Relaxed crystal structures

Ti3PdAl2 (R-3m), relaxed in r2SCAN:
{"group": "R-3m", "cell": {"a": 8.234, "c": 20.087}, "sites": [["Ti", "18h", 0.1287, 0.8713, 0.6887], ["Ti", "18h", 0.1314, 0.8686, 0.4343], ["Pd", "3a", 0, 0, 0], ["Pd", "9d", 0.5, 0, 0.5], ["Al", "6c", 0, 0, 0.2098], ["Al", "18h", 0.1146, 0.8854, 0.0959]]}
